Relaxed point defects in Ga2O3 (C2/m)

Each is one defect in a periodic cell, named by the atoms that it adds and removes. Nearby atoms may have rearranged, and its site needn't be the most stable one. Unless it was free, the lattice is the bulk crystal's, which may come from another functional.

Ge in place of one Ga atom (Ga63GeO96, charge +1), relaxed in r2SCAN:
160
Lattice="0 -12.1563 0 10.867 0 5.6449 -2.7769 -6.0782 11.28" pbc="T T T"
O -0.251 -10.681 1.397
O -0.289 -7.609 1.375
O -0.29 -4.547 1.375
O -0.251 -1.475 1.397
Ge 0.703 -12.156 1.674
Ga 0.734 -9.099 1.673
Ga 0.699 -6.077 1.661
Ga 0.734 -3.057 1.672
O 3.555 -10.641 2.21
O 3.552 -7.604 2.207
O 3.553 -4.556 2.208
O 3.556 -1.517 2.21
O 1.171 -12.156 3.382
O 1.174 -9.122 3.443
O 1.172 -6.078 3.435
O 1.175 -3.034 3.443
Ga 4.043 -10.637 3.984
Ga 4.035 -7.6 3.982
Ga 4.037 -4.564 3.982
Ga 4.043 -1.527 3.984
O 5.034 -12.159 4.264
O 5.037 -9.118 4.269
O 5.037 -6.082 4.269
O 5.037 -3.045 4.269
Ga 0.807 -13.7 4.623
Ga 6.939 -12.156 4.595
Ga 0.806 -10.61 4.624
Ga 6.945 -9.116 4.598
Ga 0.814 -7.589 4.601
Ga 6.947 -6.08 4.597
Ga 0.816 -4.567 4.601
Ga 6.946 -3.042 4.598
O 2.689 -13.669 5.274
O 8.84 -12.158 5.305
O 2.689 -10.642 5.274
O 8.842 -9.136 5.304
O 2.697 -7.598 5.29
O 8.835 -6.08 5.296
O 2.698 -4.558 5.29
O 8.842 -3.024 5.304
O 0.637 -12.155 5.963
O 6.765 -10.641 6
O 0.64 -9.113 5.996
O 6.781 -7.603 6.001
O 0.643 -6.078 6.002
O 6.781 -4.555 6.001
O 0.641 -3.041 5.996
O 6.766 -1.515 6
Ga 2.528 -12.155 6.684
Ga 8.632 -10.642 6.684
Ga 2.528 -9.111 6.693
Ga 8.664 -7.599 6.692
Ga 2.532 -6.077 6.694
Ga 8.663 -4.558 6.692
Ga 2.529 -3.043 6.693
Ga 8.632 -1.517 6.685
O -1.688 -13.67 7.001
O 4.432 -12.153 7.01
O -1.688 -10.634 7.001
O 4.434 -9.112 7.014
O -1.687 -7.59 7.029
O 4.44 -6.075 7.017
O -1.687 -4.557 7.029
O 4.435 -3.037 7.014
Ga -0.697 -15.188 7.299
Ga 5.425 -13.671 7.307
Ga -0.694 -12.151 7.294
Ga 5.424 -10.632 7.307
Ga -0.698 -9.115 7.3
Ga 5.437 -7.594 7.304
Ga -0.687 -6.073 7.315
Ga 5.438 -4.554 7.304
O 2.164 -13.673 7.839
O 8.33 -12.157 7.848
O 2.164 -10.638 7.84
O 8.335 -9.134 7.846
O 8.314 -6.079 7.849
O 8.334 -3.025 7.847
O 2.162 -7.595 7.854
O 2.162 -4.56 7.853
O -0.21 -15.186 9.069
O 5.916 -13.673 9.076
O -0.209 -12.156 9.065
O 5.915 -10.636 9.076
O -0.21 -9.126 9.07
O 5.919 -7.599 9.076
O -0.236 -6.078 9.108
O 5.919 -4.555 9.076
Ga 2.644 -13.68 9.616
Ga 8.766 -12.158 9.635
Ga 2.644 -10.639 9.616
Ga 8.778 -9.121 9.629
Ga 2.647 -7.597 9.625
Ga 8.78 -6.081 9.626
Ga 2.647 -4.565 9.625
Ga 8.78 -3.041 9.629
O 3.64 -15.199 9.909
O 9.785 -13.671 9.894
O 3.64 -12.159 9.902
O 9.785 -10.645 9.894
O 3.64 -9.118 9.909
O 9.776 -7.602 9.913
O 3.647 -6.08 9.916
O 9.777 -4.559 9.914
Ga -0.571 -16.688 10.217
Ga 5.554 -15.194 10.236
Ga -0.57 -13.668 10.228
Ga 5.547 -12.155 10.238
Ga -0.569 -10.646 10.229
Ga 5.554 -9.116 10.236
Ga -0.571 -7.625 10.218
Ga 5.56 -6.077 10.234
O 1.297 -16.738 10.934
O 7.445 -15.192 10.93
O 1.31 -13.681 10.928
O 7.436 -12.155 10.932
O 1.311 -10.634 10.928
O 7.444 -9.119 10.931
O 1.297 -7.576 10.935
O 7.447 -6.077 10.932
O -0.741 -15.204 11.63
O 5.381 -13.675 11.637
O -0.745 -12.157 11.631
O 5.38 -10.635 11.637
O -0.741 -9.111 11.631
O 5.392 -7.598 11.635
O 5.392 -4.556 11.634
O -0.786 -6.079 11.711
Ga 1.151 -15.197 12.329
Ga 7.264 -13.674 12.332
Ga 1.141 -12.157 12.331
Ga 7.263 -10.635 12.332
Ga 1.151 -9.118 12.33
Ga 7.273 -7.596 12.327
Ga 1.182 -6.079 12.35
Ga 7.273 -4.557 12.327
O 3.054 -15.2 12.662
O 3.048 -12.154 12.661
O 3.054 -9.108 12.662
O 3.073 -6.075 12.669
Ga 4.048 -13.673 12.947
Ga 4.048 -10.633 12.947
Ga 4.071 -16.708 12.951
Ga 4.071 -7.598 12.951
O 6.916 -15.197 13.491
O 6.912 -12.155 13.49
O 6.916 -9.113 13.492
O 6.913 -6.077 13.491
O 4.538 -16.716 14.727
O 4.533 -13.679 14.72
O 4.533 -10.635 14.721
O 4.537 -7.597 14.728
Ga 7.39 -15.199 15.262
Ga 7.389 -12.161 15.263
Ga 7.39 -9.122 15.263
Ga 7.388 -6.083 15.257
O 8.385 -16.72 15.578
O 8.388 -13.68 15.551
O 8.389 -10.64 15.551
O 8.386 -7.6 15.578

Ge in place of one Ga atom (Ga31GeO48, charge +1), loosely relaxed in HSE06:
80
Lattice="7.5162 1.5195 -5.6376 -6.1277 7.5977 -0.0024 4.7393 7.5977 5.6424" pbc="T T T"
O 3.429 6.081 -5.286
Ga 5.278 3.037 -4.604
Ga 5.322 6.078 -4.595
O 1.138 7.646 -4.254
O 7.267 2.997 -4.249
Ga 8.243 4.581 -3.967
Ga 2.114 6.063 -3.977
Ge 2.086 9.12 -3.971
O 4.99 1.524 -3.436
O 4.997 4.549 -3.442
O 4.97 7.598 -3.437
O 2.54 9.119 -2.264
O 2.549 3.053 -2.22
O 2.546 6.086 -2.208
O 8.682 7.596 -2.195
O 2.544 12.156 -2.198
Ga 5.431 4.557 -1.659
Ga -0.699 6.084 -1.655
Ga 5.435 7.596 -1.661
Ga -0.708 9.116 -1.652
Ga 5.435 10.64 -1.664
O 0.286 4.561 -1.375
O 6.418 6.077 -1.369
O 0.299 7.604 -1.384
O 6.419 9.119 -1.379
O 0.297 10.631 -1.385
O 6.422 12.159 -1.381
Ga 2.196 1.548 -1.072
Ga 8.323 9.119 -1.05
Ga 2.199 4.561 -1.05
Ga 8.325 6.087 -1.034
Ga 2.193 7.572 -1.02
Ga 2.193 10.666 -1.018
O 4.091 4.554 -0.364
O -2.052 6.099 -0.36
O 4.082 7.606 -0.376
O -2.057 9.095 -0.362
O 4.085 10.635 -0.376
O 10.226 9.119 -0.347
O 4.098 13.693 -0.348
O 2.035 9.12 0.322
O 2.032 3.03 0.353
O 2.035 6.069 0.361
O -4.141 7.596 0.429
O 8.146 7.605 0.37
O 8.15 10.637 0.354
O 2.036 12.169 0.367
Ga 3.925 6.074 1.046
Ga 3.93 9.12 1.036
Ga -2.201 10.634 1.045
Ga 3.889 15.204 1.04
Ga -2.166 7.596 1.061
Ga 3.924 12.166 1.051
O -0.284 4.555 1.371
O 5.83 6.078 1.384
O -0.268 7.596 1.365
O 5.832 9.118 1.379
O -0.289 10.629 1.358
O 5.836 12.171 1.364
Ga 0.709 6.075 1.672
Ga 6.814 7.598 1.676
Ga 0.714 9.12 1.655
Ga 6.812 10.641 1.653
Ga 0.688 12.154 1.658
O 3.574 4.553 2.204
O 3.574 7.601 2.195
O -2.554 9.111 2.2
O 3.583 10.638 2.196
O 3.607 13.697 2.206
O 1.172 9.114 3.427
O 1.172 12.144 3.425
O 1.136 15.196 3.462
Ga 4.035 7.597 3.966
Ga 4.038 10.638 3.971
Ga -2.092 12.156 3.974
O 5.025 9.116 4.285
O -1.101 13.676 4.283
Ga 0.815 10.627 4.583
Ga 0.812 13.646 4.568
O 2.711 10.627 5.287

Ge in place of one Ga atom (Ga31GeO48, atomic moments summing to 0.7 μB), relaxed in HSE06:
80
Lattice="7.5162 1.5195 -5.6376 -6.1277 7.5977 -0.0024 4.7393 7.5977 5.6424" pbc="T T T"
O 3.427 6.08 -5.29
Ga 5.277 3.038 -4.603
Ga 5.319 6.078 -4.595
O 1.13 7.645 -4.252
O 7.258 2.998 -4.248
Ga 8.243 4.576 -3.968
Ga 2.114 6.066 -3.977
Ge 2.094 9.12 -3.97
O 4.98 1.524 -3.435
O 4.989 4.552 -3.441
O 4.968 7.599 -3.436
O 2.541 9.119 -2.251
O 2.553 3.052 -2.22
O 2.55 6.085 -2.206
O 8.683 7.597 -2.197
O 2.548 12.157 -2.198
Ga 5.428 4.558 -1.66
Ga -0.699 6.083 -1.657
Ga 5.432 7.596 -1.661
Ga -0.708 9.117 -1.654
Ga 5.432 10.64 -1.664
O 0.29 4.561 -1.376
O 6.42 6.077 -1.37
O 0.3 7.604 -1.385
O 6.42 9.118 -1.38
O 0.299 10.633 -1.386
O 6.423 12.159 -1.383
Ga 2.202 1.545 -1.073
Ga 2.202 4.56 -1.05
Ga 8.326 9.119 -1.051
Ga 8.327 6.087 -1.037
Ga 2.195 7.574 -1.02
Ga 2.196 10.665 -1.019
O 4.094 4.555 -0.359
O -2.047 6.095 -0.358
O 4.086 7.605 -0.369
O -2.051 9.099 -0.359
O 4.089 10.636 -0.369
O 10.224 9.119 -0.348
O 4.098 13.69 -0.347
O 2.032 3.031 0.349
O 2.035 9.121 0.327
O 2.034 6.07 0.36
O -4.135 7.596 0.411
O 8.145 7.604 0.364
O 8.148 10.637 0.351
O 2.034 12.169 0.364
Ga 3.923 6.074 1.048
Ga 3.928 9.12 1.039
Ga -2.203 10.634 1.044
Ga 3.888 15.203 1.041
Ga -2.171 7.596 1.057
Ga 3.923 12.165 1.052
O -0.287 4.553 1.373
O 5.828 6.077 1.385
O -0.272 7.597 1.368
O 5.83 9.118 1.38
O -0.291 10.63 1.361
O 5.834 12.171 1.366
Ga 0.708 6.074 1.67
Ga 6.817 7.598 1.673
Ga 0.714 9.12 1.656
Ga 6.814 10.642 1.653
Ga 0.69 12.154 1.657
O 3.572 4.553 2.205
O 3.572 7.6 2.198
O -2.556 9.111 2.201
O 3.581 10.638 2.198
O 3.599 13.694 2.206
O 1.172 9.115 3.428
O 1.174 12.144 3.424
O 1.143 15.195 3.455
Ga 4.035 7.598 3.969
Ga 4.037 10.638 3.973
Ga -2.093 12.156 3.975
O 5.028 9.117 4.282
O -1.099 13.676 4.28
Ga 0.816 10.629 4.584
Ga 0.816 13.649 4.567
O 2.711 10.628 5.288

Ge in place of one Ga atom (Ga31GeO48, charge -1), loosely relaxed in HSE06:
80
Lattice="7.5162 1.5195 -5.6376 -6.1277 7.5977 -0.0024 4.7393 7.5977 5.6424" pbc="T T T"
O 3.418 6.097 -5.299
Ga 5.157 3.065 -4.554
Ga 5.331 6.064 -4.611
O 6.961 3.097 -4.305
O 1.224 7.819 -4.213
Ga 8.234 4.423 -3.968
Ga 2.122 6.213 -3.965
Ge 2.27 9.422 -3.893
O 4.889 1.502 -3.421
O 4.842 4.615 -3.411
O 4.979 7.596 -3.449
O 2.547 3.033 -2.225
O 2.526 6.087 -2.179
O 8.67 7.583 -2.224
O 2.55 12.163 -2.166
O 2.511 9.065 -2.021
Ga 5.424 4.571 -1.678
Ga -0.658 6.071 -1.674
Ga 5.402 7.589 -1.664
Ga -0.667 9.124 -1.687
Ga 5.431 10.628 -1.664
O 0.314 4.548 -1.368
O 6.413 6.083 -1.376
O 6.406 9.101 -1.37
O 0.297 10.657 -1.383
O 6.41 12.155 -1.376
O 0.283 7.6 -1.343
Ga 2.247 1.489 -1.093
Ga 2.219 4.539 -1.051
Ga 8.32 9.091 -1.068
Ga 8.332 6.088 -1.044
Ga 2.182 7.562 -0.966
Ga 2.211 10.646 -0.987
O 4.102 4.567 -0.362
O -1.97 6.021 -0.379
O -1.998 9.139 -0.387
O 10.183 9.089 -0.381
O 4.11 7.583 -0.318
O 4.119 10.661 -0.336
O 4.123 13.711 -0.35
O -3.972 7.519 0.181
O 2.06 3.044 0.334
O 8.165 7.59 0.328
O 2.04 6.074 0.383
O 8.116 10.642 0.358
O 2.063 12.173 0.388
O 2.045 9.14 0.464
Ga -2.175 7.577 0.993
Ga -2.195 10.634 1.024
Ga 3.998 15.258 1.038
Ga 3.94 6.086 1.063
Ga 3.923 9.128 1.088
Ga 3.964 12.193 1.056
O -0.274 4.477 1.387
O 5.846 6.086 1.356
O -0.277 7.561 1.365
O 5.834 9.148 1.362
O -0.283 10.641 1.357
O 5.869 12.256 1.378
Ga 6.83 7.621 1.61
Ga 0.694 12.162 1.642
Ga 0.676 6.013 1.653
Ga 0.664 9.102 1.688
Ga 6.781 10.694 1.666
O 3.598 4.555 2.199
O 3.608 7.601 2.238
O -2.45 9.103 2.183
O 3.64 10.673 2.23
O 3.663 13.729 2.189
O 1.148 12.159 3.408
O 1.19 15.188 3.35
O 1.123 9.115 3.455
Ga 4.054 7.597 4.019
Ga 4.049 10.634 4.021
Ga -2.083 12.158 3.969
O 5.048 9.114 4.285
O -1.094 13.668 4.252
Ga 0.84 13.674 4.549
Ga 0.795 10.66 4.587
O 2.653 10.672 5.244

Si in place of one Ga atom (Ga31O48Si, charge +1), loosely relaxed in r2SCAN:
80
Lattice="7.5162 1.5195 -5.6376 -6.1277 7.5977 -0.0024 4.7393 7.5977 5.6424" pbc="T T T"
O 3.429 6.083 -5.287
Ga 5.3 3.023 -4.605
Ga 5.323 6.071 -4.591
O 7.316 2.887 -4.232
O 1.183 7.753 -4.239
Ga 8.234 4.528 -3.973
Ga 2.096 6.111 -3.987
Si 2.076 9.117 -3.967
O 4.949 1.522 -3.434
O 5.014 4.531 -3.446
O 4.976 7.582 -3.428
O 2.504 9.117 -2.377
O 2.557 3.059 -2.216
O 2.554 6.091 -2.218
O 8.694 7.589 -2.196
O 2.554 12.148 -2.204
Ga 5.431 4.549 -1.656
Ga 5.446 7.589 -1.655
Ga -0.727 9.112 -1.652
Ga 5.447 10.638 -1.659
Ga -0.716 6.092 -1.646
O 0.282 4.571 -1.375
O 6.424 6.067 -1.358
O 0.297 7.607 -1.383
O 6.432 9.115 -1.371
O 0.297 10.62 -1.383
O 6.434 12.162 -1.379
Ga 2.185 1.557 -1.051
Ga 2.195 4.569 -1.051
Ga 2.197 7.587 -1.055
Ga 8.333 9.119 -1.051
Ga 8.328 6.08 -1.032
Ga 2.198 10.648 -1.049
O 4.086 4.555 -0.36
O 4.077 7.615 -0.383
O 4.082 10.626 -0.382
O -2.071 6.111 -0.342
O -2.077 9.083 -0.346
O 10.225 9.119 -0.347
O 4.102 13.7 -0.341
O 2.03 3.028 0.348
O 2.038 6.074 0.346
O 2.036 9.119 0.288
O 8.16 10.644 0.345
O 8.154 7.602 0.37
O 2.044 12.166 0.358
O -4.214 7.594 0.543
Ga 3.922 6.078 1.04
Ga 3.93 9.12 1.029
Ga -2.202 10.636 1.046
Ga 3.922 12.171 1.044
Ga 3.907 15.216 1.038
Ga -2.192 7.594 1.083
O -0.283 4.524 1.365
O 5.828 6.088 1.39
O -0.278 7.584 1.365
O 5.833 9.13 1.382
O -0.288 10.631 1.354
O 5.833 12.195 1.358
Ga 0.716 9.111 1.641
Ga 0.71 6.055 1.665
Ga 6.825 7.609 1.69
Ga 6.822 10.661 1.651
Ga 0.696 12.159 1.657
O 3.559 4.557 2.201
O 3.563 7.605 2.192
O -2.552 9.121 2.209
O 3.569 10.642 2.185
O 3.611 13.711 2.204
O 1.192 9.113 3.418
O 1.195 12.153 3.429
O 1.127 15.2 3.492
Ga 4.039 7.599 3.965
Ga 4.035 10.645 3.961
Ga -2.093 12.152 3.967
O 5.022 9.124 4.294
O -1.102 13.673 4.293
Ga 0.826 10.626 4.578
Ga 0.801 13.647 4.592
O 2.719 10.621 5.293

Si in place of one Ga atom (Ga31O48Si, charge -1), relaxed in r2SCAN:
80
Lattice="7.5162 1.5195 -5.6376 -6.1277 7.5977 -0.0024 4.7393 7.5977 5.6424" pbc="T T T"
O 3.437 6.079 -5.291
Si 1.747 9.119 -4.931
Ga 5.229 3.015 -4.611
Ga 5.339 6.046 -4.595
O 7.27 2.916 -4.229
O 1.136 7.723 -4.235
Ga 8.266 4.478 -3.953
Ga 2.141 6.173 -3.942
O 4.907 1.52 -3.42
O 4.99 4.524 -3.445
O 4.976 7.542 -3.434
O 2.668 3.14 -2.238
O 2.617 6.116 -2.18
O 8.632 7.565 -2.211
O 2.66 9.125 -2.152
O 2.584 12.151 -2.192
Ga 5.401 4.537 -1.65
Ga -0.695 6.126 -1.661
Ga -0.665 9.126 -1.67
Ga 5.371 10.603 -1.652
Ga 5.361 7.569 -1.635
O 0.309 4.623 -1.37
O 6.391 6.058 -1.399
O 0.319 7.616 -1.365
O 6.376 9.086 -1.401
O 0.303 10.644 -1.353
O 6.394 12.112 -1.368
Ga 2.272 1.6 -1.141
Ga 2.25 7.68 -1.067
Ga 8.266 9.094 -1.069
Ga 2.245 10.58 -1.084
Ga 2.215 4.609 -1.025
Ga 8.289 6.061 -1.039
O -2.046 6.079 -0.362
O -2.042 9.098 -0.374
O 4.085 4.555 -0.332
O 4.108 7.582 -0.257
O 10.047 9.113 -0.341
O 4.108 10.671 -0.296
O 4.085 13.717 -0.349
O 2.036 3.015 0.331
O 2.038 12.171 0.341
O 2.039 6.095 0.381
O -4.131 7.58 0.412
O 8.086 7.559 0.362
O 2.043 9.111 0.444
O 8.102 10.686 0.361
Ga -2.206 10.638 1.027
Ga 3.924 12.187 1.034
Ga 3.833 15.217 1.029
Ga 3.901 6.104 1.142
Ga -2.254 7.58 1.101
Ga 3.902 9.118 1.153
O 5.836 9.163 1.347
O -0.27 4.478 1.351
O 5.83 6.047 1.354
O -0.33 7.565 1.362
O -0.311 10.637 1.381
O 5.831 12.265 1.415
Ga 0.674 6.038 1.651
Ga 6.756 7.603 1.67
Ga 0.657 9.094 1.667
Ga 6.783 10.709 1.674
Ga 0.72 12.139 1.655
O 3.484 4.527 2.195
O -2.55 9.13 2.194
O 3.541 10.701 2.209
O 3.57 13.721 2.205
O 3.658 7.604 2.359
O 1.114 9.101 3.437
O 1.282 12.082 3.409
O 1.169 15.193 3.432
Ga 4.032 10.71 3.972
Ga -2.125 12.1 3.953
O 5.167 9.303 4.05
O -0.974 13.492 4.055
Ga 4.221 7.602 4.184
Ga 0.865 13.605 4.52
Ga 0.787 10.61 4.59
O 2.714 10.604 5.292

Si in place of one Ga atom (Ga31O48Si, charge +1), loosely relaxed in HSE06:
80
Lattice="7.5162 1.5195 -5.6376 -6.1277 7.5977 -0.0024 4.7393 7.5977 5.6424" pbc="T T T"
O 3.431 6.08 -5.283
Ga 5.294 3.021 -4.606
Ga 5.329 6.069 -4.59
O 7.318 2.884 -4.228
O 1.189 7.754 -4.232
Ga 8.235 4.522 -3.97
Ga 2.103 6.116 -3.986
Si 2.083 9.117 -3.968
O 4.962 1.522 -3.432
O 5.027 4.529 -3.444
O 4.997 7.578 -3.426
O 2.5 9.115 -2.378
O 2.539 3.063 -2.217
O 2.541 6.094 -2.217
O 8.677 7.589 -2.197
O 2.538 12.148 -2.199
Ga 5.435 4.551 -1.655
Ga 5.449 7.591 -1.652
Ga -0.72 9.114 -1.652
Ga 5.448 10.641 -1.662
Ga -0.709 6.091 -1.648
O 0.278 4.569 -1.376
O 6.422 6.068 -1.356
O 0.293 7.608 -1.382
O 6.424 9.118 -1.372
O 0.293 10.623 -1.381
O 6.427 12.164 -1.38
Ga 2.183 1.561 -1.055
Ga 2.193 4.573 -1.05
Ga 8.325 9.117 -1.055
Ga 8.328 6.085 -1.03
Ga 2.193 7.586 -1.049
Ga 2.196 10.648 -1.046
O 4.089 4.554 -0.364
O -2.068 6.108 -0.356
O 4.077 7.616 -0.388
O -2.074 9.081 -0.358
O 10.224 9.119 -0.351
O 4.083 10.63 -0.392
O 4.109 13.701 -0.345
O 2.035 9.119 0.297
O 2.027 3.028 0.352
O 2.034 6.073 0.357
O 8.148 7.606 0.379
O 8.155 10.641 0.351
O 2.043 12.168 0.363
O -4.213 7.591 0.546
Ga 3.924 6.08 1.042
Ga 3.937 9.126 1.025
Ga -2.2 10.633 1.045
Ga 3.927 12.174 1.046
Ga 3.902 15.217 1.038
Ga -2.194 7.589 1.079
O -0.274 4.518 1.367
O 5.832 6.084 1.391
O -0.277 7.582 1.363
O 5.839 9.132 1.385
O -0.284 10.629 1.353
O 5.84 12.203 1.36
Ga 0.708 9.107 1.638
Ga 6.816 10.665 1.649
Ga 0.702 6.055 1.666
Ga 6.817 7.608 1.689
Ga 0.693 12.155 1.655
O 3.576 4.556 2.197
O 3.581 7.61 2.192
O -2.531 9.118 2.205
O 3.585 10.644 2.186
O 3.626 13.713 2.204
O 1.173 9.111 3.414
O 1.177 12.146 3.427
O 1.108 15.198 3.492
Ga 4.042 7.601 3.967
Ga 4.035 10.646 3.962
Ga -2.091 12.155 3.966
O 5.018 9.126 4.291
O -1.106 13.674 4.29
Ga 0.82 10.621 4.58
Ga 0.799 13.639 4.589
O 2.718 10.619 5.289

Si in place of one Ga atom (Ga31O48Si, atomic moments summing to 0.7 μB), loosely relaxed in HSE06:
80
Lattice="7.5162 1.5195 -5.6376 -6.1277 7.5977 -0.0024 4.7393 7.5977 5.6424" pbc="T T T"
O 3.43 6.082 -5.283
Ga 5.295 3.021 -4.602
Ga 5.326 6.069 -4.586
O 7.321 2.885 -4.227
O 1.189 7.753 -4.232
Ga 8.236 4.53 -3.97
Ga 2.102 6.109 -3.985
Si 2.079 9.116 -3.961
O 4.963 1.523 -3.429
O 5.03 4.53 -3.442
O 4.993 7.582 -3.423
O 2.5 9.117 -2.373
O 2.545 3.062 -2.216
O 2.543 6.093 -2.216
O 8.681 7.589 -2.196
O 2.543 12.148 -2.201
Ga 5.435 4.551 -1.652
Ga 5.452 7.592 -1.651
Ga 5.452 10.642 -1.658
Ga -0.712 6.091 -1.644
Ga -0.722 9.114 -1.647
O 0.281 4.57 -1.374
O 6.425 6.069 -1.355
O 0.295 7.607 -1.381
O 6.431 9.118 -1.369
O 0.296 10.623 -1.38
O 6.433 12.164 -1.379
Ga 2.187 1.561 -1.058
Ga 2.196 4.57 -1.05
Ga 2.196 7.585 -1.051
Ga 8.334 9.117 -1.052
Ga 8.331 6.083 -1.031
Ga 2.198 10.651 -1.046
O 4.091 4.556 -0.361
O 4.081 7.615 -0.386
O 4.086 10.628 -0.387
O -2.068 6.11 -0.344
O -2.074 9.082 -0.348
O 10.229 9.118 -0.347
O 4.109 13.701 -0.341
O 2.037 9.119 0.292
O 8.156 10.642 0.35
O 2.028 3.027 0.353
O 2.035 6.072 0.354
O 8.149 7.604 0.375
O 2.044 12.169 0.364
O -4.215 7.592 0.553
Ga 3.922 6.078 1.043
Ga 3.934 9.122 1.029
Ga -2.201 10.636 1.049
Ga 3.924 12.171 1.05
Ga 3.903 15.217 1.043
Ga -2.191 7.593 1.086
O -0.278 4.523 1.369
O 5.831 6.085 1.395
O -0.275 7.585 1.369
O 5.838 9.13 1.387
O -0.285 10.63 1.357
O 5.838 12.197 1.36
Ga 0.716 9.111 1.64
Ga 0.708 6.056 1.666
Ga 6.823 7.607 1.692
Ga 6.821 10.662 1.651
Ga 0.697 12.157 1.658
O 3.575 4.557 2.203
O 3.579 7.607 2.194
O -2.537 9.12 2.211
O 3.585 10.641 2.189
O 3.627 13.712 2.206
O 1.179 9.112 3.417
O 1.185 12.147 3.429
O 1.114 15.199 3.496
Ga 4.042 7.6 3.967
Ga 4.037 10.644 3.964
Ga -2.09 12.155 3.97
O 5.022 9.124 4.296
O -1.102 13.674 4.296
Ga 0.826 10.624 4.581
Ga 0.803 13.641 4.588
O 2.722 10.619 5.294

Si in place of one Ga atom (Ga31O48Si, charge -1), loosely relaxed in HSE06:
80
Lattice="7.5162 1.5195 -5.6376 -6.1277 7.5977 -0.0024 4.7393 7.5977 5.6424" pbc="T T T"
O 3.44 6.075 -5.286
Si 1.743 9.119 -4.943
Ga 5.231 3.015 -4.61
Ga 5.339 6.043 -4.594
O 7.276 2.915 -4.226
O 1.144 7.724 -4.234
Ga 8.263 4.472 -3.956
Ga 2.14 6.178 -3.948
O 4.923 1.519 -3.42
O 5.006 4.523 -3.442
O 4.995 7.542 -3.431
O 2.647 3.142 -2.24
O 2.6 6.114 -2.185
O 8.612 7.563 -2.212
O 2.565 12.153 -2.194
O 2.651 9.123 -2.135
Ga -0.692 6.128 -1.662
Ga -0.662 9.125 -1.672
Ga 5.376 10.604 -1.654
Ga 5.405 4.536 -1.649
Ga 5.365 7.57 -1.633
O 0.304 4.626 -1.369
O 6.384 6.058 -1.392
O 0.312 7.616 -1.361
O 6.372 9.087 -1.394
O 0.297 10.642 -1.351
O 6.388 12.113 -1.373
Ga 2.265 1.605 -1.143
Ga 2.247 7.675 -1.07
Ga 8.266 9.094 -1.075
Ga 2.243 10.58 -1.088
Ga 2.213 4.613 -1.025
Ga 8.285 6.061 -1.038
O -2.048 6.079 -0.372
O -2.043 9.097 -0.385
O 4.088 13.715 -0.357
O 4.088 4.552 -0.339
O 4.11 7.582 -0.26
O 10.04 9.115 -0.342
O 4.112 10.675 -0.306
O 2.034 3.021 0.339
O 2.033 12.17 0.347
O 2.038 6.092 0.393
O -4.13 7.578 0.418
O 8.083 7.561 0.367
O 8.1 10.69 0.367
O 2.046 9.105 0.454
Ga -2.206 10.637 1.027
Ga 3.925 12.188 1.032
Ga 3.836 15.218 1.024
Ga 3.906 6.105 1.143
Ga -2.254 7.578 1.102
Ga 3.907 9.12 1.156
O -0.267 4.474 1.351
O 5.835 6.049 1.36
O -0.327 7.562 1.363
O 5.842 9.164 1.354
O -0.307 10.632 1.376
O 5.837 12.267 1.411
Ga 0.669 6.034 1.651
Ga 6.756 7.605 1.669
Ga 0.655 9.09 1.665
Ga 6.78 10.711 1.672
Ga 0.712 12.136 1.65
O 3.505 4.527 2.193
O -2.531 9.126 2.194
O 3.559 10.704 2.211
O 3.588 13.723 2.204
O 3.674 7.606 2.358
O 1.096 9.102 3.433
O 1.262 12.081 3.405
O 1.152 15.195 3.433
Ga 4.036 10.713 3.973
Ga -2.12 12.102 3.952
O 5.163 9.312 4.059
O -0.975 13.487 4.061
Ga 4.225 7.603 4.187
Ga 0.86 13.604 4.518
Ga 0.78 10.609 4.589
O 2.714 10.606 5.285

Zr in place of one Ga atom (Ga31O48Zr, charge +1), loosely relaxed in r2SCAN:
80
Lattice="7.5162 1.5195 -5.6376 -6.1277 7.5977 -0.0024 4.7393 7.5977 5.6424" pbc="T T T"
O 3.433 6.089 -5.285
Ga 5.287 3.014 -4.605
Ga 5.322 5.994 -4.612
O 7.192 3.053 -4.277
O 1.06 7.574 -4.268
Ga 8.215 4.554 -3.981
Ga 2.083 6.07 -3.992
Ga 1.998 9.111 -3.984
O 4.932 1.504 -3.443
O 4.937 4.522 -3.438
O 4.951 7.471 -3.356
O 2.567 3.045 -2.214
O 2.556 6.084 -2.219
O 8.709 7.583 -2.184
O 2.582 9.112 -2.237
O 2.569 12.147 -2.214
Ga 5.435 4.53 -1.673
Ga -0.694 6.063 -1.686
Ga -0.703 9.111 -1.685
Ga 5.456 7.549 -1.57
Ga 5.451 10.685 -1.568
O 6.419 9.118 -1.47
O 0.298 4.549 -1.376
O 6.443 6.037 -1.36
O 0.284 7.591 -1.362
O 0.305 10.615 -1.387
O 6.438 12.198 -1.357
Ga 2.185 1.539 -1.068
Ga 2.21 4.567 -1.068
Ga 2.204 7.598 -1.067
Ga 2.212 10.632 -1.062
Ga 8.341 6.058 -1.036
Ga 8.333 9.114 -1.049
O 4.102 4.571 -0.366
O -2.036 6.039 -0.374
O 10.212 9.111 -0.351
O -2.039 9.155 -0.374
O 4.091 7.602 -0.341
O 4.09 10.637 -0.335
O 4.084 13.665 -0.35
O 2.058 6.069 0.329
O -4.168 7.599 0.347
O 8.148 7.6 0.345
O 2.058 9.123 0.322
O 8.144 10.634 0.338
O 2.033 12.145 0.349
O 2.043 3.033 0.352
Ga 3.933 6.1 1.042
Ga -2.197 10.717 1.023
Ga 3.902 15.181 1.037
Ga 3.93 9.121 1.053
Ga 3.905 12.152 1.057
Zr -2.193 7.595 1.159
O 5.84 9.116 1.346
O -0.29 4.566 1.377
O 5.832 6.093 1.38
O -0.164 7.597 1.391
O -0.294 10.632 1.375
O 5.817 12.151 1.374
Ga 0.796 6.032 1.677
Ga 6.843 7.604 1.679
Ga 0.794 9.165 1.667
Ga 6.825 10.641 1.661
Ga 0.698 12.167 1.651
O 3.548 4.595 2.201
O 3.536 7.608 2.203
O 3.539 10.629 2.207
O 3.531 13.67 2.202
O -2.567 9.241 2.281
O 1.187 9.123 3.445
O 1.176 12.156 3.423
O 1.18 15.2 3.452
Ga 4.022 7.604 3.974
Ga 4.035 10.635 3.973
Ga -2.109 12.175 3.973
O 5.03 9.118 4.251
O -1.105 13.685 4.26
Ga 0.823 10.646 4.586
Ga 0.796 13.66 4.568
O 2.701 10.621 5.28
